Relaxed structures from a DFT study of a vacancy of Sn in free-standing monolayer 1T-SnS2

They can include metastable forms and reference structures, such as a clean host or a free molecule. Learned potentials proposed many of the starting structures, and made any amorphous part.

A slab (S72Sn35, charge -1, net moment 1 μB), relaxed in r2SCAN+rVV10:
107
Lattice="21.931 0 0 -10.9655 18.9928 0 0 0 19" pbc="T T F"
S 19.856 1.201 7.703
S 16.324 1.063 7.918
S 18.208 4.326 7.921
S 9.151 13.559 7.949
S 12.734 1.052 8.039
S 0.013 4.168 8
S 3.798 4.288 7.955
S 14.541 4.267 7.986
S -1.82 7.396 8.04
S 16.423 7.439 8.041
S 3.65 16.872 8.035
S 7.364 16.9 7.994
S 9.107 1.045 8.101
S 7.322 4.214 8.094
S 10.931 4.229 8.07
S 1.839 7.375 8.065
S 5.497 7.403 8.078
S 9.131 7.39 8.082
S 12.769 7.412 8.07
S 0.013 10.548 8.091
S 3.663 10.546 8.099
S 7.302 10.53 8.075
S 10.978 10.544 8.091
S -3.642 10.561 8.087
S 14.615 10.583 8.1
S -5.468 13.737 8.116
S -1.814 13.709 8.105
S 1.837 13.707 8.088
S 5.498 13.713 8.059
S -3.665 16.861 8.116
S -0.002 16.868 8.085
S 1.729 1.014 8.245
S 5.435 1.028 8.157
S 12.794 13.772 8.154
S -7.333 16.897 8.16
S 10.954 16.987 8.239
Sn 2.014 3.166 9.232
Sn 9.232 15.665 9.224
Sn 18.323 0.141 9.274
Sn 20.006 3.055 9.277
Sn 16.384 3.203 9.364
Sn 14.627 0.025 9.471
Sn 12.764 3.166 9.501
Sn -0.023 6.272 9.483
Sn 3.67 6.326 9.516
Sn 7.313 6.324 9.55
Sn 10.959 6.335 9.547
Sn 18.257 6.313 9.475
Sn 14.605 6.356 9.502
Sn -5.483 9.506 9.54
Sn -1.826 9.481 9.541
Sn 9.145 9.498 9.547
Sn 3.667 12.676 9.548
Sn 7.322 12.652 9.51
Sn 1.843 15.834 9.537
Sn 5.524 15.877 9.476
Sn -0.008 18.988 9.539
Sn 5.514 3.121 9.566
Sn 9.132 3.153 9.563
Sn 1.822 9.48 9.551
Sn 5.489 9.493 9.557
Sn 12.801 9.508 9.562
Sn -7.31 12.698 9.574
Sn -3.66 12.67 9.57
Sn 0.004 12.66 9.567
Sn 11.02 12.658 9.561
Sn -1.837 15.828 9.569
Sn -5.527 15.853 9.616
Sn -3.686 18.975 9.576
Sn -9.198 15.97 9.698
Sn -7.463 18.975 9.7
S 18.112 2.204 10.834
S 14.599 2.142 10.919
S -1.828 5.135 10.873
S 1.797 5.133 10.885
S 16.409 5.278 10.921
S 7.419 14.872 10.878
S 5.605 18.008 10.868
S -0.554 1.455 10.991
S 10.969 2.115 11.006
S 3.624 2.208 11.015
S 5.475 5.278 10.996
S 9.137 5.283 11.019
S 12.789 5.278 10.979
S -3.643 8.39 10.982
S 0.003 8.381 10.988
S 3.647 8.414 11.013
S 7.311 8.442 11.018
S 10.959 8.44 11.018
S 14.618 8.437 11.007
S -5.464 11.574 11.026
S -1.813 11.582 11.021
S 1.846 11.598 11.018
S 5.504 11.63 11.009
S 9.133 11.615 10.992
S 12.792 11.587 11.049
S -3.638 14.763 11.044
S 0.03 14.773 11.019
S 3.71 14.802 10.983
S 10.864 14.752 11.01
S -1.788 17.938 11.026
S 1.879 17.953 10.979
S 9.431 18.743 10.986
S 7.329 2.121 11.052
S -7.299 14.717 11.069
S -5.428 17.955 11.07
S -8.912 17.806 11.297

A slab (S72Sn35, charge -1, net moment 1 μB), relaxed in r2SCAN+rVV10:
107
Lattice="21.931 0 0 -10.9655 18.9928 0 0 0 19" pbc="T T F"
S 19.939 1.206 7.513
S 16.36 1.045 7.784
S 18.256 4.302 7.834
S 14.6 4.238 7.934
S 0.116 4.275 7.86
S -1.821 7.436 7.936
S 7.358 16.73 7.87
S 3.624 16.857 7.922
S 12.749 1.049 7.97
S 10.948 4.22 8.034
S 1.863 7.411 7.986
S 5.503 7.383 8.043
S 12.787 7.409 8.042
S 16.425 7.445 7.987
S 3.663 10.55 8.013
S 7.321 10.529 8.041
S -3.679 10.6 8.043
S -0.006 10.578 8.004
S 1.809 13.712 8
S 5.489 13.674 7.991
S -0.043 16.881 8.031
S 9.09 1.046 8.091
S 3.712 4.223 8.072
S 7.302 4.199 8.1
S 9.143 7.385 8.061
S 10.982 10.574 8.109
S 14.589 10.629 8.109
S 9.17 13.638 8.052
S -1.865 13.74 8.069
S 5.389 1.017 8.239
S -5.527 13.78 8.173
S -3.725 16.883 8.155
S 1.802 1.015 8.301
S 12.738 13.894 8.292
S -7.425 16.904 8.342
S 10.775 17.336 8.666
Sn 18.402 0.046 9.007
Sn -1.745 3.055 9.131
Sn 16.506 3.145 9.292
Sn 14.666 0.005 9.36
Sn 12.82 3.156 9.435
Sn -3.632 6.306 9.381
Sn -0.007 6.311 9.383
Sn 14.647 6.317 9.447
Sn 1.818 15.834 9.446
Sn 5.469 15.843 9.373
Sn 10.973 0.004 9.492
Sn 1.842 3.187 9.499
Sn 9.143 3.159 9.541
Sn 3.657 6.332 9.498
Sn 7.315 6.318 9.532
Sn 10.982 6.319 9.509
Sn -5.481 9.504 9.507
Sn -1.834 9.496 9.456
Sn 1.816 9.492 9.463
Sn 5.476 9.481 9.498
Sn 9.147 9.483 9.534
Sn 7.287 12.618 9.499
Sn -0.016 12.669 9.488
Sn 3.641 12.662 9.464
Sn 9.051 15.675 9.501
Sn 7.28 0.006 9.617
Sn 5.472 3.148 9.614
Sn 12.806 9.49 9.552
Sn -7.327 12.704 9.64
Sn -3.675 12.679 9.562
Sn 10.989 12.657 9.628
Sn -1.851 15.841 9.551
Sn -5.528 15.866 9.707
Sn 3.522 0.015 9.868
Sn -9.161 15.961 9.991
S 9.63 17.995 10.337
S 18.354 2.021 10.656
S -0.019 2.065 10.696
S 5.666 17.978 10.708
S 14.699 2.102 10.825
S -1.811 5.174 10.759
S 16.486 5.215 10.844
S 1.803 5.325 10.924
S 12.834 5.253 10.928
S -3.637 8.393 10.907
S -0.012 8.422 10.896
S 1.826 11.608 10.935
S 3.668 14.796 10.891
S 7.227 14.759 10.948
S 1.913 17.947 10.891
S 11.022 2.113 10.955
S 5.49 5.318 11.01
S 9.166 5.283 10.993
S 7.307 8.445 10.983
S 10.973 8.421 10.998
S 14.644 8.402 10.968
S 3.645 8.455 10.953
S -5.463 11.564 11.029
S -1.816 11.589 10.963
S 5.459 11.603 10.956
S 9.099 11.588 11.008
S 0.025 14.776 10.956
S -1.762 17.945 11.012
S 7.353 2.14 11.061
S 3.647 2.238 11.137
S 12.789 11.565 11.078
S 10.812 14.735 11.13
S -3.627 14.762 11.064
S -7.273 14.69 11.215
S -5.399 17.96 11.165
S -8.919 17.87 11.487

A slab (S72Sn35, charge -1, net moment 1 μB), relaxed in r2SCAN+rVV10:
107
Lattice="21.931 0 0 -10.9655 18.9928 0 0 0 19" pbc="T T F"
S 1.992 1.145 7.408
S 5.567 1.016 7.759
S -0.165 4.295 7.832
S 3.671 4.306 7.758
S -7.331 16.69 7.847
S 7.327 4.225 7.908
S 1.825 7.433 7.923
S -3.615 16.847 7.924
S 9.187 1.035 7.966
S 10.967 4.212 8.019
S 18.152 4.271 8.038
S -1.871 7.424 7.991
S 5.494 7.435 7.97
S 9.134 7.387 8.022
S 12.78 7.378 8.046
S 16.419 7.384 8.031
S 14.605 10.523 8.038
S -3.638 10.556 8.022
S 0.009 10.587 8.018
S -5.472 13.655 7.999
S -1.788 13.699 8.018
S 0.077 16.88 8.046
S 12.875 1.029 8.098
S 14.632 4.197 8.093
S 3.698 10.61 8.05
S 7.333 10.629 8.107
S 10.955 10.568 8.102
S 12.778 13.585 8.056
S 1.89 13.748 8.091
S 5.557 13.795 8.195
S 3.764 16.898 8.191
S 16.644 1.012 8.307
S 9.202 13.904 8.319
S 7.499 16.985 8.428
S 20.539 1.042 8.672
S 11.169 17.255 8.686
Sn 1.763 3.045 8.951
Sn -7.445 18.99 8.955
Sn 5.412 3.12 9.251
Sn 9.098 3.142 9.421
Sn 3.624 6.292 9.355
Sn 7.274 6.301 9.423
Sn 0.016 6.35 9.369
Sn -5.455 15.826 9.375
Sn -3.701 18.978 9.354
Sn 12.771 3.157 9.534
Sn -1.949 3.373 9.489
Sn 10.936 6.31 9.492
Sn 14.597 6.324 9.523
Sn -3.691 6.392 9.498
Sn -5.482 9.493 9.503
Sn -1.812 9.512 9.478
Sn 1.844 9.51 9.466
Sn 5.484 9.493 9.504
Sn 9.122 9.476 9.542
Sn 12.779 9.474 9.529
Sn -7.273 12.594 9.509
Sn -3.63 12.661 9.481
Sn 0.031 12.675 9.511
Sn -9.015 15.612 9.518
Sn -1.804 15.829 9.465
Sn 0.001 18.989 9.498
Sn 14.668 0.007 9.643
Sn 16.422 3.16 9.626
Sn 10.951 12.636 9.64
Sn 3.693 12.684 9.581
Sn 1.869 15.843 9.578
Sn 7.343 12.693 9.653
Sn 5.555 15.866 9.75
Sn 7.446 18.989 10.044
Sn 9.204 15.941 10.051
S -0.204 1.728 10.316
S -9.575 17.944 10.327
S 3.466 2 10.573
S 1.765 5.08 10.687
S -5.676 17.975 10.692
S 7.204 2.086 10.807
S 5.411 5.188 10.809
S 9.077 5.236 10.911
S 0.012 8.418 10.906
S 3.634 8.356 10.901
S -3.664 14.791 10.908
S -1.907 17.957 10.899
S 10.89 2.104 10.951
S 12.754 5.285 10.985
S 16.438 5.329 11.005
S -1.811 5.4 10.952
S 7.269 8.374 10.957
S 10.958 8.397 10.989
S 14.605 8.428 10.984
S -3.638 8.462 10.969
S -5.451 11.602 10.975
S -1.813 11.609 10.959
S 1.832 11.6 10.984
S 5.472 11.552 11.037
S 12.839 11.561 11.017
S -7.184 14.717 10.967
S 0 14.775 10.982
S 1.779 17.951 11.031
S 14.581 2.137 11.075
S 9.142 11.553 11.085
S 3.639 14.762 11.093
S 18.295 2.294 11.156
S 7.296 14.681 11.246
S 11.132 14.692 11.174
S 5.399 17.971 11.24
S 8.974 17.843 11.592

A slab (S72Sn35, charge -1, net moment 1 μB), relaxed in HSE06:
107
Lattice="21.9573 0 0 -10.9787 19.0156 0 0 0 19" pbc="T T F"
S 19.875 1.202 7.728
S 16.334 1.067 7.908
S 3.819 4.304 7.944
S 18.221 4.337 7.907
S 9.161 13.556 7.944
S 12.745 1.05 8.027
S 0.009 4.163 8.012
S 14.551 4.276 7.968
S -1.819 7.403 8.032
S 16.441 7.453 8.026
S 3.658 16.89 8.033
S 7.378 16.928 8.013
S 9.119 1.044 8.095
S 7.334 4.219 8.092
S 10.941 4.235 8.061
S 1.845 7.382 8.062
S 5.509 7.413 8.076
S 9.142 7.398 8.081
S 12.781 7.423 8.06
S 7.313 10.538 8.076
S -3.642 10.574 8.08
S 0.018 10.559 8.087
S 3.672 10.557 8.099
S 10.992 10.554 8.091
S 14.634 10.596 8.094
S -1.811 13.723 8.103
S 1.843 13.721 8.087
S 5.508 13.728 8.062
S -5.47 13.751 8.114
S -3.665 16.877 8.114
S 0.001 16.883 8.081
S 1.76 1.032 8.238
S 5.453 1.029 8.156
S 12.814 13.778 8.155
S -7.336 16.913 8.159
S 10.966 16.973 8.235
Sn 2.043 3.179 9.204
Sn 9.247 15.658 9.203
Sn 18.321 0.155 9.27
Sn 20.005 3.073 9.268
Sn 16.388 3.216 9.331
Sn 14.636 0.027 9.447
Sn 18.273 6.328 9.446
Sn 9.144 3.155 9.543
Sn 12.773 3.17 9.473
Sn -0.02 6.276 9.462
Sn 3.681 6.336 9.498
Sn 7.325 6.331 9.535
Sn 10.972 6.342 9.526
Sn 14.619 6.369 9.472
Sn -5.489 9.52 9.514
Sn -1.825 9.491 9.518
Sn 1.827 9.49 9.532
Sn 5.499 9.502 9.542
Sn 9.158 9.507 9.535
Sn 12.818 9.519 9.542
Sn 0.007 12.673 9.55
Sn 3.674 12.689 9.532
Sn 7.332 12.66 9.498
Sn 1.847 15.851 9.519
Sn 5.535 15.896 9.462
Sn -0.01 19.009 9.515
Sn 5.532 3.121 9.552
Sn -7.315 12.712 9.555
Sn -3.661 12.685 9.551
Sn 11.042 12.664 9.551
Sn -1.837 15.844 9.551
Sn -5.532 15.871 9.602
Sn -3.688 18.994 9.557
Sn -9.207 15.985 9.681
Sn -7.469 18.997 9.682
S 18.104 2.227 10.805
S 1.808 5.138 10.846
S -1.841 5.15 10.836
S 7.434 14.88 10.846
S 5.6 18.035 10.837
S 14.606 2.148 10.876
S 12.805 5.284 10.937
S 16.422 5.293 10.875
S -3.648 8.402 10.941
S 1.879 17.975 10.942
S -0.629 1.492 11.038
S 7.347 2.122 11.021
S 10.983 2.117 10.968
S 3.643 2.215 10.984
S 5.485 5.285 10.965
S 9.152 5.288 10.985
S 0.003 8.387 10.951
S 3.653 8.423 10.98
S 7.321 8.45 10.989
S 10.975 8.446 10.985
S 14.637 8.446 10.967
S -5.467 11.584 10.99
S -1.812 11.592 10.986
S 1.85 11.609 10.985
S 5.511 11.64 10.98
S 9.145 11.622 10.964
S 12.815 11.592 11.02
S -7.3 14.728 11.038
S -3.637 14.777 11.011
S 0.034 14.789 10.986
S 3.717 14.82 10.951
S 10.882 14.752 10.983
S -5.427 17.973 11.039
S -1.787 17.958 10.991
S 9.374 18.818 11.037
S -8.906 17.818 11.272

A slab (S72Sn35, charge -2), relaxed in r2SCAN+rVV10:
107
Lattice="21.931 0 0 -10.9655 18.9928 0 0 0 19" pbc="T T F"
S 19.954 1.241 7.596
S 16.372 1.046 7.798
S 14.599 4.241 7.932
S 0.067 4.256 7.897
S 18.271 4.288 7.884
S -1.812 7.438 7.944
S 7.351 16.743 7.878
S 3.627 16.856 7.918
S 12.761 1.047 7.963
S 10.945 4.222 8.025
S 1.844 7.405 7.99
S 5.493 7.38 8.044
S 12.782 7.413 8.035
S 16.419 7.453 7.983
S 3.659 10.546 8.009
S 7.315 10.526 8.039
S -3.674 10.604 8.04
S -0.003 10.578 8.006
S 9.163 13.638 8.048
S 1.812 13.709 7.996
S 5.487 13.672 7.985
S -0.031 16.878 8.028
S 9.126 1.043 8.082
S 2.003 1.056 8.076
S 3.679 4.213 8.081
S 7.304 4.203 8.086
S 9.135 7.386 8.057
S 10.975 10.573 8.104
S 14.584 10.634 8.103
S -1.855 13.735 8.069
S -3.698 16.872 8.141
S 5.486 1.011 8.187
S -5.516 13.769 8.166
S 12.733 13.882 8.273
S -7.405 16.855 8.279
S 10.762 17.339 8.643
Sn 18.414 0.058 9.046
Sn -1.723 3.05 9.286
Sn 16.51 3.155 9.309
Sn 14.674 0.01 9.357
Sn 12.816 3.159 9.427
Sn -3.634 6.32 9.387
Sn -0.002 6.276 9.421
Sn 14.643 6.32 9.443
Sn 1.823 15.832 9.441
Sn 5.472 15.843 9.369
Sn 10.982 0.008 9.487
Sn 1.75 3.03 9.503
Sn 9.131 3.157 9.531
Sn 3.631 6.288 9.498
Sn 7.296 6.306 9.527
Sn 10.972 6.32 9.5
Sn -5.482 9.514 9.501
Sn -1.83 9.485 9.457
Sn 1.815 9.471 9.464
Sn 5.466 9.465 9.495
Sn 9.139 9.479 9.531
Sn 12.801 9.494 9.547
Sn 7.285 12.616 9.493
Sn -0.012 12.661 9.488
Sn 3.641 12.653 9.457
Sn 9.056 15.684 9.497
Sn -1.847 15.841 9.546
Sn 7.291 0.012 9.607
Sn 5.438 3.136 9.576
Sn -7.327 12.712 9.633
Sn -3.671 12.678 9.562
Sn 10.985 12.659 9.62
Sn 3.505 0.031 9.717
Sn -5.522 15.874 9.683
Sn -9.156 15.976 9.947
S 9.644 17.986 10.348
S 18.298 2.012 10.717
S 5.656 17.968 10.718
S 14.682 2.107 10.823
S -1.867 5.258 10.81
S 11.022 2.119 10.948
S -0.088 2.265 10.931
S 16.461 5.233 10.851
S 1.811 5.295 10.918
S 12.823 5.26 10.919
S -3.658 8.425 10.908
S -0.012 8.428 10.906
S 3.646 8.448 10.948
S 1.831 11.604 10.932
S 5.46 11.598 10.949
S 3.67 14.79 10.884
S 7.229 14.752 10.943
S 1.919 17.946 10.885
S 7.352 2.149 11.048
S 5.495 5.3 11.004
S 9.165 5.286 10.983
S 7.306 8.442 10.98
S 10.968 8.423 10.992
S 14.634 8.411 10.96
S -5.472 11.574 11.025
S -1.815 11.589 10.963
S 9.098 11.587 11.003
S 0.031 14.774 10.953
S -1.752 17.944 11.007
S 3.657 2.186 11.105
S 12.786 11.567 11.071
S 10.826 14.734 11.114
S -3.625 14.762 11.057
S -5.417 17.964 11.112
S -7.279 14.699 11.193
S -8.898 17.896 11.404

A slab (S72Sn35, charge -2), relaxed in r2SCAN+rVV10:
107
Lattice="21.931 0 0 -10.9655 18.9928 0 0 0 19" pbc="T T F"
S 19.761 1.166 7.79
S 16.248 1.082 8.016
S 3.822 4.336 8.038
S 11.072 16.833 8.044
S 1.879 1.054 8.103
S 12.702 1.067 8.147
S 14.539 4.284 8.128
S 18.246 4.271 8.118
S -7.242 16.869 8.129
S 3.62 16.862 8.146
S 7.294 16.887 8.069
S 5.501 1.053 8.184
S 9.12 1.063 8.193
S -0.023 4.099 8.178
S 7.341 4.253 8.194
S 10.932 4.259 8.192
S -1.805 7.347 8.219
S 1.827 7.362 8.216
S 5.51 7.447 8.218
S 9.137 7.438 8.224
S 12.773 7.438 8.212
S 16.447 7.408 8.203
S -3.62 10.518 8.231
S 0.017 10.519 8.243
S 7.32 10.604 8.245
S 10.968 10.598 8.231
S 14.64 10.557 8.227
S -5.431 13.695 8.2
S -1.797 13.68 8.221
S 1.835 13.687 8.222
S 5.488 13.721 8.213
S 12.838 13.724 8.213
S 9.146 13.754 8.188
S -3.625 16.849 8.183
S -0.004 16.862 8.19
S 3.664 10.55 8.252
Sn 18.218 0.095 9.341
Sn 2.039 3.134 9.257
Sn 20.04 2.872 9.521
Sn 16.381 3.192 9.505
Sn 9.306 16.032 9.482
Sn 10.941 0 9.644
Sn 14.579 0.023 9.577
Sn 5.521 3.134 9.626
Sn 12.753 3.182 9.624
Sn 3.679 6.338 9.643
Sn 5.517 15.883 9.611
Sn -9.162 15.974 9.621
Sn -7.441 18.968 9.626
Sn -3.679 18.977 9.64
Sn 9.129 3.173 9.669
Sn -0.017 6.215 9.666
Sn 18.278 6.247 9.655
Sn 7.321 6.359 9.675
Sn 10.958 6.37 9.677
Sn 14.607 6.365 9.65
Sn -1.814 9.444 9.702
Sn -5.471 9.482 9.684
Sn 1.83 9.465 9.704
Sn 5.514 9.542 9.706
Sn 9.151 9.564 9.697
Sn 12.794 9.552 9.692
Sn -3.647 12.65 9.684
Sn 0.011 12.643 9.701
Sn -7.297 12.694 9.672
Sn 3.676 12.683 9.7
Sn 7.37 12.772 9.689
Sn 10.994 12.768 9.669
Sn -5.503 15.844 9.66
Sn -1.83 15.818 9.665
Sn 1.836 15.83 9.651
S 21.3 1.082 11.025
S 14.557 2.14 11.041
S 18.058 2.136 10.98
S 3.617 2.171 11.03
S 1.841 5.102 10.994
S 5.5 18.016 10.979
S 7.314 2.127 11.13
S 10.945 2.125 11.117
S -1.807 5.062 11.059
S 5.489 5.272 11.101
S 9.136 5.299 11.139
S 12.774 5.293 11.112
S 16.391 5.262 11.082
S -3.635 8.359 11.139
S 0.014 8.357 11.15
S 14.61 8.452 11.146
S -5.453 11.571 11.145
S -7.281 14.749 11.105
S -3.635 14.766 11.131
S 0.018 14.773 11.136
S 3.68 14.811 11.119
S 10.956 14.863 11.11
S 7.396 14.963 11.06
S -1.809 17.941 11.118
S -5.445 17.965 11.091
S 1.831 17.958 11.091
S 9.101 18.429 11.058
S 3.667 8.42 11.153
S 7.324 8.468 11.162
S 10.963 8.473 11.154
S -1.811 11.572 11.156
S 1.845 11.591 11.163
S 12.791 11.639 11.154
S 5.52 11.668 11.161
S 9.161 11.672 11.155
S -8.908 17.823 11.21

A slab (S72Sn35, charge -2, net moment 2 μB), relaxed in r2SCAN+rVV10:
107
Lattice="21.931 0 0 -10.9655 18.9928 0 0 0 19" pbc="T T F"
S 19.948 1.211 7.504
S 16.356 1.045 7.793
S 18.253 4.304 7.838
S 14.597 4.227 7.944
S 0.11 4.273 7.856
S -1.835 7.438 7.938
S 7.356 16.719 7.874
S 3.625 16.859 7.928
S 12.761 1.053 7.977
S 10.949 4.22 8.041
S 1.866 7.415 7.988
S 5.49 7.385 8.043
S 12.776 7.407 8.048
S 16.43 7.445 7.993
S 3.657 10.537 8.015
S 7.319 10.53 8.046
S -3.686 10.588 8.042
S -0.008 10.578 8.006
S 1.794 13.714 8.002
S 5.5 13.679 7.996
S -0.045 16.872 8.031
S 9.081 1.048 8.091
S 3.708 4.224 8.071
S 7.298 4.19 8.099
S 9.152 7.388 8.064
S 10.978 10.56 8.109
S 14.587 10.626 8.111
S 9.158 13.64 8.056
S -1.86 13.742 8.067
S 5.391 1.02 8.234
S -5.543 13.78 8.169
S -3.728 16.885 8.15
S 1.798 1.016 8.294
S 12.746 13.894 8.292
S -7.434 16.9 8.344
S 10.792 17.33 8.666
Sn 18.41 0.044 9.005
Sn -1.747 3.056 9.127
Sn 16.506 3.143 9.302
Sn 14.668 0.001 9.373
Sn 12.819 3.153 9.448
Sn -3.635 6.307 9.388
Sn -0.011 6.315 9.386
Sn 5.466 15.842 9.383
Sn 10.971 0.002 9.497
Sn 1.837 3.187 9.495
Sn 9.141 3.158 9.544
Sn 3.654 6.333 9.5
Sn 7.312 6.319 9.535
Sn 10.979 6.318 9.516
Sn 14.644 6.315 9.459
Sn -5.484 9.503 9.511
Sn -1.838 9.499 9.46
Sn 1.813 9.495 9.468
Sn 5.472 9.483 9.503
Sn 9.145 9.483 9.539
Sn 7.284 12.617 9.507
Sn -0.019 12.669 9.491
Sn 3.638 12.662 9.471
Sn 9.05 15.673 9.509
Sn -1.854 15.841 9.549
Sn 1.817 15.832 9.452
Sn 7.276 0.006 9.614
Sn 5.469 3.148 9.611
Sn 12.803 9.489 9.558
Sn -7.331 12.702 9.639
Sn -3.679 12.679 9.561
Sn 10.987 12.655 9.632
Sn -5.53 15.865 9.704
Sn 3.514 0.012 9.868
Sn -9.164 15.957 9.999
S 9.643 17.997 10.329
S 18.362 2.028 10.661
S -0.025 2.066 10.693
S 5.651 17.971 10.722
S 14.7 2.099 10.838
S -1.818 5.171 10.762
S 12.822 5.248 10.941
S 16.495 5.209 10.855
S 1.806 5.321 10.927
S -3.64 8.394 10.914
S -0.013 8.431 10.903
S 1.808 11.603 10.944
S 3.668 14.809 10.902
S 1.917 17.944 10.901
S 11.018 2.119 10.964
S 5.475 5.312 11.012
S 9.17 5.278 11
S 10.968 8.418 11.006
S 14.644 8.413 10.979
S 3.638 8.452 10.958
S 7.304 8.453 10.99
S -5.475 11.563 11.032
S -1.812 11.59 10.968
S 5.468 11.599 10.967
S 9.086 11.584 11.017
S 0.017 14.776 10.96
S 7.225 14.757 10.958
S -1.781 17.94 11.015
S 7.346 2.137 11.061
S 3.642 2.239 11.135
S 12.798 11.563 11.084
S 10.817 14.745 11.145
S -3.629 14.773 11.064
S -7.275 14.689 11.217
S -5.4 17.961 11.162
S -8.928 17.87 11.496

A slab (S72Sn35, charge -2), relaxed in HSE06:
107
Lattice="21.9573 0 0 -10.9787 19.0156 0 0 0 19" pbc="T T F"
S 19.959 1.246 7.638
S 16.384 1.054 7.862
S 0.053 4.263 7.927
S 18.284 4.288 7.946
S 7.348 16.769 7.92
S 12.787 1.052 8.012
S 14.622 4.238 7.996
S -1.822 7.438 7.981
S 1.838 7.413 8.015
S 16.44 7.444 8.024
S -3.679 10.603 8.045
S -0.005 10.586 8.023
S 3.66 10.56 8.033
S 1.817 13.729 8.019
S 5.489 13.694 8.019
S -0.021 16.903 8.041
S 3.633 16.885 7.966
S 2.018 1.08 8.06
S 9.149 1.05 8.087
S 3.681 4.227 8.087
S 7.32 4.212 8.093
S 10.97 4.224 8.06
S 5.498 7.39 8.06
S 9.15 7.391 8.076
S 12.802 7.409 8.066
S 7.32 10.538 8.057
S 10.985 10.579 8.11
S 14.602 10.631 8.102
S -1.852 13.748 8.06
S 9.161 13.654 8.059
S -5.524 13.779 8.136
S -3.697 16.895 8.112
S 5.497 1.021 8.167
S -7.425 16.874 8.248
S 12.742 13.895 8.258
S 10.752 17.344 8.647
Sn 18.428 0.059 9.08
Sn -1.726 3.05 9.316
Sn 14.688 0.01 9.405
Sn 16.531 3.157 9.368
Sn -3.638 6.325 9.424
Sn -0.004 6.281 9.441
Sn 5.474 15.862 9.399
Sn 10.991 0.008 9.496
Sn 1.752 3.035 9.499
Sn 9.14 3.16 9.533
Sn 12.831 3.161 9.467
Sn 3.634 6.294 9.498
Sn 7.304 6.312 9.525
Sn 10.985 6.325 9.515
Sn 14.661 6.325 9.478
Sn -5.49 9.523 9.5
Sn -1.835 9.496 9.463
Sn 1.813 9.481 9.472
Sn 5.47 9.474 9.499
Sn 9.148 9.488 9.529
Sn 12.816 9.503 9.541
Sn 7.29 12.627 9.501
Sn -3.679 12.693 9.528
Sn -0.016 12.676 9.482
Sn 3.642 12.667 9.47
Sn 9.059 15.692 9.505
Sn -1.854 15.86 9.518
Sn 1.821 15.85 9.456
Sn 7.296 0.013 9.571
Sn 5.441 3.137 9.555
Sn -7.337 12.726 9.593
Sn 10.999 12.673 9.603
Sn -5.532 15.895 9.63
Sn 3.505 0.031 9.682
Sn -9.164 15.991 9.918
S 9.649 17.982 10.351
S 18.325 2.007 10.75
S 5.66 17.984 10.742
S -1.865 5.272 10.829
S 14.694 2.106 10.861
S -0.074 2.29 10.94
S 16.479 5.246 10.884
S 1.819 5.302 10.91
S 12.832 5.271 10.936
S -3.666 8.449 10.908
S -0.014 8.445 10.903
S 3.65 8.457 10.937
S -1.828 11.612 10.936
S 1.824 11.62 10.921
S 5.465 11.608 10.943
S 0.014 14.791 10.931
S 3.667 14.803 10.889
S 7.241 14.76 10.945
S 1.904 17.962 10.896
S 7.353 2.141 11.014
S 11.022 2.116 10.951
S 5.501 5.299 10.982
S 9.17 5.289 10.974
S 7.314 8.449 10.965
S 10.981 8.438 10.979
S 14.649 8.434 10.955
S -5.483 11.6 10.984
S 9.114 11.601 10.983
S 12.806 11.589 11.033
S -3.641 14.782 11
S -1.774 17.96 10.971
S 3.667 2.178 11.071
S -7.279 14.717 11.135
S 10.85 14.748 11.083
S -5.427 17.979 11.051
S -8.897 17.909 11.362

A slab (S72Sn35), relaxed in r2SCAN+rVV10:
107
Lattice="21.931 0 0 -10.9655 18.9928 0 0 0 19" pbc="T T F"
S 0 4.191 7.924
S 3.822 4.317 7.899
S 18.109 4.317 7.899
S 10.966 16.666 7.932
S -1.847 7.403 8.03
S 1.847 7.403 8.03
S 1.793 1.059 8.072
S 5.525 1.061 8.071
S 16.406 1.061 8.071
S 20.138 1.059 8.071
S 7.36 4.222 8.111
S 14.571 4.222 8.111
S 5.519 7.415 8.086
S 9.15 7.377 8.132
S 12.782 7.377 8.132
S 16.413 7.415 8.087
S 7.305 10.532 8.122
S 10.966 10.513 8.112
S 14.627 10.532 8.122
S -3.66 10.558 8.124
S 0 10.563 8.113
S 3.66 10.558 8.123
S 9.103 13.639 8.064
S 12.829 13.639 8.064
S -5.475 13.713 8.123
S 5.475 13.713 8.122
S -7.31 16.902 8.062
S -3.653 16.879 8.148
S 3.654 16.879 8.148
S 7.311 16.902 8.062
S 9.15 1.046 8.163
S 12.782 1.046 8.163
S 10.966 4.212 8.154
S -1.824 13.722 8.155
S 1.825 13.722 8.155
S 0 16.88 8.179
Sn 2.026 3.2 9.139
Sn 19.905 3.2 9.139
Sn 3.589 0.043 9.445
Sn 18.343 0.043 9.445
Sn 0 6.31 9.424
Sn 9.23 15.822 9.43
Sn 12.702 15.822 9.43
Sn 5.531 3.155 9.528
Sn 16.401 3.155 9.528
Sn 3.683 6.35 9.486
Sn 18.249 6.35 9.486
Sn 10.966 12.643 9.538
Sn 9.149 3.156 9.619
Sn 12.783 3.156 9.619
Sn 7.323 6.332 9.58
Sn 10.966 6.327 9.616
Sn 14.609 6.332 9.58
Sn -1.827 9.497 9.557
Sn 1.827 9.497 9.557
Sn 5.495 9.503 9.584
Sn 9.137 9.494 9.595
Sn 12.794 9.494 9.596
Sn 16.437 9.503 9.584
Sn -3.666 12.672 9.603
Sn 0 12.666 9.615
Sn 3.666 12.672 9.603
Sn 7.329 12.664 9.577
Sn 14.603 12.664 9.578
Sn -5.525 15.837 9.575
Sn -1.839 15.826 9.634
Sn 1.839 15.826 9.634
Sn 5.526 15.837 9.574
Sn -3.678 18.988 9.598
Sn 0 18.985 9.64
Sn 3.678 18.988 9.598
S 10.966 18.893 10.348
S -1.794 5.124 10.817
S 1.794 5.124 10.817
S 3.59 2.161 10.905
S 18.341 2.16 10.904
S 5.452 5.26 10.989
S 16.48 5.26 10.989
S -3.632 8.395 11.014
S 0 8.365 10.977
S 3.633 8.395 11.013
S 9.144 11.589 11.045
S 12.787 11.589 11.045
S 10.966 14.709 10.984
S -7.365 14.813 10.994
S 7.365 14.813 10.994
S -5.598 17.976 11.008
S 5.598 17.976 11.008
S 7.287 2.114 11.061
S 10.966 2.108 11.101
S 14.644 2.114 11.061
S 9.127 5.271 11.075
S 12.805 5.271 11.075
S 7.299 8.423 11.058
S 10.966 8.432 11.068
S 14.632 8.423 11.058
S -5.49 11.604 11.057
S -1.829 11.583 11.057
S 1.83 11.583 11.057
S 5.49 11.604 11.056
S -3.686 14.782 11.07
S 0 14.767 11.094
S 3.687 14.782 11.07
S -9.295 17.881 11.1
S -1.857 17.942 11.094
S 1.858 17.941 11.094
S 9.295 17.881 11.1
